Relaxed structures: Im-3m Na(110) on P63/mmc Hf2S(0001)

8 cells of Na(110) on 10 of Hf2S(0001), with [1-10] along [1-100]; the film is strained by +0.6% and −1.5% in the plane and +0.3% along its normal. The learned potential PET-MAD placed the film on the substrate, for up to three pairs of terminations. DFT then relaxed up to 6 Å on each side of the interface, with the rest of the substrate held and the rest of the film rigid, and the same atoms of each slab alone.

The interface (Hf40Na32S20), relaxed in r2SCAN+rVV10:
92
Lattice="0 5.8296 0 -16.8288 0 0 0 0 34.56" pbc="T T F"
Hf -15.146 0.972 6.872
Hf -11.78 0.972 6.872
Hf -8.414 0.972 6.872
Hf -5.048 0.972 6.872
Hf -1.683 0.972 6.872
Hf -13.463 3.887 6.872
Hf -10.097 3.887 6.872
Hf -6.731 3.887 6.872
Hf -3.366 3.887 6.872
Hf 0 3.887 6.872
Hf -16.826 1.942 9.176
Hf -13.46 1.942 9.176
Hf -10.095 1.942 9.176
Hf -6.729 1.942 9.176
Hf -3.363 1.942 9.176
Hf -15.143 4.857 9.176
Hf -11.777 4.857 9.176
Hf -8.412 4.857 9.176
Hf -5.046 4.857 9.176
Hf -1.68 4.857 9.176
S -15.146 2.913 10.943
S -11.78 2.913 10.943
S -8.415 2.913 10.943
S -5.049 2.913 10.943
S -1.683 2.913 10.943
S -13.463 5.828 10.943
S -10.098 5.828 10.943
S -6.732 5.828 10.943
S -3.366 5.828 10.943
S 0 5.828 10.943
Hf -16.821 1.935 12.716
Hf -13.469 1.938 12.722
Hf -10.103 1.938 12.711
Hf -3.368 1.945 12.715
Hf -6.729 1.955 12.719
Hf -11.79 4.849 12.716
Hf -15.142 4.852 12.722
Hf -8.414 4.86 12.715
Hf -5.053 4.87 12.72
Hf -1.679 4.853 12.711
Hf -15.146 0.939 15.12
Hf -11.787 0.953 15.099
Hf -8.41 0.994 15.095
Hf -5.052 1.002 15.115
Hf -1.682 0.97 15.092
Hf -16.824 3.868 15.098
Hf -13.465 3.854 15.119
Hf -10.1 3.884 15.092
Hf -6.73 3.917 15.115
Hf -3.372 3.908 15.094
S -10.083 0.003 16.698
S -3.358 0.035 16.727
S -11.75 2.877 16.728
S -8.424 2.95 16.727
S -1.7 2.917 16.698
S -0.033 5.791 16.727
S -6.743 0.056 16.774
S -15.165 2.861 16.775
S -5.039 2.971 16.773
S -13.446 5.776 16.776
Na -0.309 1.798 18.633
Na -13.36 1.885 18.623
Na -11.47 4.71 18.635
Na -15.252 4.8 18.623
Na -4.94 1.054 18.674
Na -8.751 1.153 18.684
Na -6.838 3.967 18.673
Na -3.02 4.075 18.687
Na -11.159 1.507 21.735
Na -2.726 1.465 21.738
Na -9.05 4.38 21.737
Na -0.618 4.421 21.737
Na -15.33 1.526 21.837
Na -13.277 4.442 21.841
Na -6.918 1.446 21.859
Na -4.861 4.362 21.858
Na -13.251 1.504 24.861
Na -9.044 1.504 24.861
Na -4.837 1.504 24.861
Na -0.629 1.504 24.861
Na -15.354 4.419 24.861
Na -11.147 4.419 24.861
Na -6.94 4.419 24.861
Na -2.733 4.419 24.861
Na -15.354 1.508 27.826
Na -11.147 1.508 27.826
Na -6.94 1.508 27.826
Na -2.733 1.508 27.826
Na -13.251 4.423 27.826
Na -9.043 4.423 27.826
Na -4.836 4.423 27.826
Na -0.629 4.423 27.826

The strained slab of Im-3m Na(110) alone (Na32), relaxed in r2SCAN+rVV10:
32
Lattice="0 5.8296 0 -16.8288 0 0 0 0 22.4" pbc="T T F"
Na -13.245 1.519 6.798
Na -9.04 1.519 6.785
Na -4.828 1.514 6.789
Na -0.622 1.512 6.797
Na -15.35 4.43 6.789
Na -11.145 4.434 6.801
Na -6.937 4.436 6.796
Na -2.732 4.427 6.788
Na -15.358 1.511 9.71
Na -11.137 1.502 9.704
Na -6.942 1.511 9.703
Na -2.745 1.518 9.704
Na -13.254 4.421 9.709
Na -9.043 4.43 9.706
Na -4.833 4.425 9.701
Na -0.625 4.426 9.697
Na -13.249 1.511 12.651
Na -9.042 1.511 12.651
Na -4.835 1.511 12.651
Na -0.628 1.511 12.651
Na -15.353 4.426 12.651
Na -11.146 4.426 12.651
Na -6.938 4.426 12.651
Na -2.731 4.426 12.651
Na -15.352 1.515 15.616
Na -11.145 1.515 15.616
Na -6.938 1.515 15.616
Na -2.731 1.515 15.616
Na -13.249 4.43 15.616
Na -9.042 4.43 15.616
Na -4.835 4.43 15.616
Na -0.627 4.43 15.616

The interface (Hf40Na32S20), relaxed in r2SCAN+rVV10:
92
Lattice="0 5.8296 0 -16.8288 0 0 0 0 35.84" pbc="T T F"
S -15.148 2.911 7.091
S -11.782 2.911 7.091
S -8.416 2.911 7.091
S -5.051 2.911 7.091
S -1.685 2.911 7.091
S -13.465 5.826 7.091
S -10.099 5.826 7.091
S -6.734 5.826 7.091
S -3.368 5.826 7.091
S -0.002 5.826 7.091
Hf -13.462 1.941 8.625
Hf -10.097 1.941 8.625
Hf -6.731 1.941 8.625
Hf -3.365 1.941 8.625
Hf 0.001 1.941 8.625
Hf -15.145 4.855 8.625
Hf -11.779 4.855 8.625
Hf -8.414 4.855 8.625
Hf -5.048 4.855 8.625
Hf -1.682 4.855 8.625
Hf -15.146 0.971 11.035
Hf -11.78 0.971 11.035
Hf -8.415 0.971 11.035
Hf -5.049 0.971 11.035
Hf -1.683 0.971 11.035
Hf -13.463 3.886 11.035
Hf -10.097 3.886 11.035
Hf -6.732 3.886 11.035
Hf -3.366 3.886 11.035
Hf 0 3.886 11.035
S -16.827 0.008 12.785
S -13.467 0.006 12.786
S -3.363 0 12.789
S -15.148 2.923 12.786
S -11.784 2.916 12.789
S -8.415 2.904 12.798
S -5.048 2.908 12.794
S -1.679 2.92 12.786
S -10.099 5.824 12.793
S -6.732 5.818 12.798
Hf -8.416 0.942 14.568
Hf -15.149 0.995 14.556
Hf -11.789 0.974 14.552
Hf -5.043 0.953 14.561
Hf -1.674 0.985 14.552
Hf -16.824 3.908 14.555
Hf -13.471 3.902 14.553
Hf -10.103 3.871 14.559
Hf -6.73 3.856 14.568
Hf -3.357 3.885 14.553
Hf -10.107 1.904 16.891
Hf -6.727 1.867 16.91
Hf -3.359 1.941 16.881
Hf -13.463 1.986 16.886
Hf -0.001 2.004 16.895
Hf -8.42 4.782 16.908
Hf -5.04 4.808 16.895
Hf -15.145 4.92 16.896
Hf -11.785 4.862 16.881
Hf -1.682 4.893 16.884
Na -0.236 0.328 19.834
Na -12.885 0.407 19.835
Na -4.492 0.586 19.826
Na -8.643 0.66 19.82
Na -14.984 3.233 19.834
Na -2.343 3.349 19.835
Na -10.734 3.476 19.828
Na -6.574 3.585 19.821
Na -14.976 0.453 22.917
Na -10.764 0.483 22.903
Na -6.562 0.498 22.917
Na -2.355 0.469 22.901
Na -12.869 3.379 22.903
Na -8.659 3.411 22.917
Na -4.46 3.402 22.906
Na -0.248 3.369 22.915
Na -12.871 0.468 25.946
Na -8.664 0.468 25.946
Na -4.456 0.468 25.946
Na -0.249 0.468 25.946
Na -14.974 3.383 25.946
Na -10.767 3.383 25.946
Na -6.56 3.383 25.946
Na -2.353 3.383 25.946
Na -14.974 0.472 28.911
Na -10.767 0.472 28.911
Na -6.56 0.472 28.911
Na -2.353 0.472 28.911
Na -12.871 3.387 28.911
Na -8.663 3.387 28.911
Na -4.456 3.387 28.911
Na -0.249 3.387 28.911
